Relaxed point defects in LiNbO2 (P63/mmc)

Each is one defect in a periodic cell, named by the atoms that it adds and removes. Nearby atoms may have rearranged, and its site needn't be the most stable one. Unless it was free, the lattice is the bulk crystal's, which may come from another functional.

One interstitial H atom (HLi24Nb24O48, atomic moments summing to 0.9 μB), loosely relaxed in HSE06:
97
Lattice="8.7097 5.0286 0 0 10.0571 0 0 0 10.4366" pbc="T T T"
Li 4.355 2.531 0.009
Li 2.913 5.034 0.01
Li 5.802 5.029 0.007
Li 1.451 7.543 0.001
Li 4.358 7.544 0.002
Li 7.261 7.554 0.001
Li 8.7 10.048 0.003
Li 0.003 10.051 0.004
Li 2.888 10.054 0.007
Li 5.815 10.054 0.006
Li 7.26 12.575 0.001
O -0.001 1.678 1.283
O 2.905 1.678 1.282
O 1.452 4.192 1.281
O 4.358 4.194 1.281
O 0 6.703 1.279
O 2.904 6.707 1.28
O 5.804 6.709 1.283
O 1.45 9.219 1.283
O 4.355 9.221 1.28
O 7.256 9.221 1.281
O 5.806 11.734 1.28
O 7.259 14.245 1.284
Nb 1.45 0.842 2.608
Nb 2.902 3.354 2.607
Nb 5.806 3.354 2.608
Nb 1.451 5.868 2.608
Nb 4.354 5.87 2.608
Nb 7.256 5.868 2.607
Nb 2.902 8.383 2.608
Nb 5.804 8.383 2.608
Nb 8.708 8.382 2.608
Nb 4.353 10.898 2.608
Nb 7.257 10.897 2.608
Nb 8.707 13.408 2.607
O -0.001 1.677 3.931
O 2.904 1.679 3.932
O 1.452 4.192 3.933
O 4.358 4.194 3.933
O 0 6.704 3.935
O 2.904 6.707 3.934
O 5.804 6.709 3.931
O 1.45 9.219 3.931
O 4.354 9.221 3.935
O 7.256 9.22 3.933
O 5.806 11.734 3.935
O 7.259 14.246 3.93
Li 1.437 2.516 5.225
Li 4.357 2.531 5.207
Li 2.913 5.033 5.204
Li 5.803 5.03 5.207
Li 1.45 7.543 5.214
Li 4.358 7.543 5.213
Li 7.264 7.555 5.214
Li 8.702 10.046 5.212
Li 0.004 10.052 5.21
Li 2.888 10.052 5.208
Li 5.815 10.054 5.209
Li 7.261 12.575 5.214
O 7.205 5.839 6.442
O 5.796 3.346 6.498
O 2.934 3.373 6.488
O 1.454 5.887 6.496
O 4.342 5.867 6.497
O 0 8.385 6.5
O 2.906 8.391 6.5
O 5.808 8.385 6.502
O 8.702 8.407 6.48
O 1.47 10.878 6.482
O 4.365 10.895 6.501
O 7.262 10.895 6.503
H 1.431 2.508 7.826
Nb 4.356 4.195 7.826
Nb 7.235 4.186 7.825
Nb 1.464 4.253 7.826
Nb 8.584 6.627 7.826
Nb 0 6.719 7.826
Nb 2.905 6.722 7.826
Nb 5.789 6.69 7.826
Nb 1.45 9.226 7.826
Nb 4.365 9.215 7.826
Nb 7.266 9.212 7.826
Nb 2.95 11.719 7.826
Nb 5.819 11.731 7.826
O 5.808 8.385 9.15
O 7.262 10.896 9.149
O 5.796 3.347 9.154
O 2.934 3.373 9.164
O 7.205 5.838 9.21
O 1.455 5.887 9.156
O 4.342 5.867 9.155
O 0 8.385 9.152
O 2.906 8.39 9.152
O 8.703 8.407 9.172
O 1.47 10.878 9.169
O 4.365 10.895 9.151
Li 1.432 2.519 10.426

One interstitial H atom (HLi24Nb24O48, charge -1, atomic moments summing to 1.9 μB), loosely relaxed in HSE06:
97
Lattice="8.7097 5.0286 0 0 10.0571 0 0 0 10.4366" pbc="T T T"
Li 0.006 0.01 0.036
Li 1.442 2.516 0.006
Li 4.361 2.518 0.003
Li 0.003 5.014 0
Li 2.903 5.024 0.011
Li 5.805 5.018 0.002
Li 4.349 7.549 0.002
Li 7.269 7.547 0.004
Li 1.459 7.554 0.005
Li 2.901 10.052 0.007
Li 5.808 10.061 0.012
Li 7.251 12.581 0.005
O 7.228 4.181 1.239
O 0.007 6.658 1.22
O 5.769 6.729 1.228
O 8.7 6.735 1.24
O 1.48 9.202 1.244
O 2.948 11.754 1.217
O 1.454 4.181 1.268
O 4.357 4.198 1.267
O 2.898 6.709 1.272
O 4.35 9.224 1.271
O 7.255 9.215 1.268
O 5.817 11.736 1.267
Nb 1.542 0.892 2.602
Nb 2.918 3.346 2.602
Nb 5.813 3.361 2.601
H 8.701 5.032 2.605
Nb 1.447 5.849 2.601
Nb 4.345 5.88 2.602
Nb 7.174 5.913 2.602
Nb 2.895 8.386 2.602
Nb 5.791 8.385 2.601
Nb 8.706 8.371 2.601
Nb 4.367 10.911 2.602
Nb 7.27 10.887 2.602
Nb 8.706 13.305 2.602
O 1.454 4.181 3.935
O 4.357 4.198 3.936
O 2.898 6.709 3.932
O 4.35 9.224 3.932
O 7.256 9.215 3.935
O 5.817 11.737 3.936
O 7.229 4.181 3.965
O 0.007 6.657 3.984
O 5.77 6.728 3.976
O 8.701 6.735 3.963
O 1.48 9.201 3.96
O 2.948 11.754 3.987
Li 0.004 0.007 5.168
Li 1.443 2.516 5.198
Li 4.361 2.519 5.2
Li 0.002 5.014 5.203
Li 2.902 5.024 5.193
Li 5.804 5.02 5.201
Li 4.348 7.549 5.202
Li 7.269 7.547 5.199
Li 1.459 7.554 5.198
Li 2.901 10.053 5.197
Li 5.808 10.06 5.192
Li 7.25 12.579 5.199
O 1.45 0.84 6.498
O 0.001 3.357 6.496
O 2.903 3.355 6.496
O 5.805 3.352 6.497
O 1.455 5.866 6.496
O 4.354 5.866 6.496
O 7.258 5.868 6.497
O -0.001 8.382 6.498
O 2.904 8.381 6.497
O 5.806 8.385 6.495
O 4.357 10.894 6.496
O 7.256 10.896 6.497
Nb 1.454 4.193 7.82
Nb 4.354 4.189 7.82
Nb 7.26 4.192 7.82
Nb 0.003 6.705 7.82
Nb 2.904 6.704 7.819
Nb 5.808 6.707 7.819
Nb 8.708 6.706 7.82
Nb 1.451 9.219 7.82
Nb 4.357 9.22 7.82
Nb 7.258 9.22 7.82
Nb 2.906 11.734 7.82
Nb 5.806 11.733 7.82
O 1.45 0.839 9.142
O 0.001 3.357 9.143
O 2.903 3.355 9.143
O 5.805 3.352 9.143
O 1.455 5.866 9.143
O 4.354 5.866 9.143
O 7.258 5.868 9.142
O -0.001 8.382 9.141
O 2.904 8.381 9.143
O 5.806 8.384 9.144
O 4.357 10.894 9.144
O 7.256 10.896 9.142
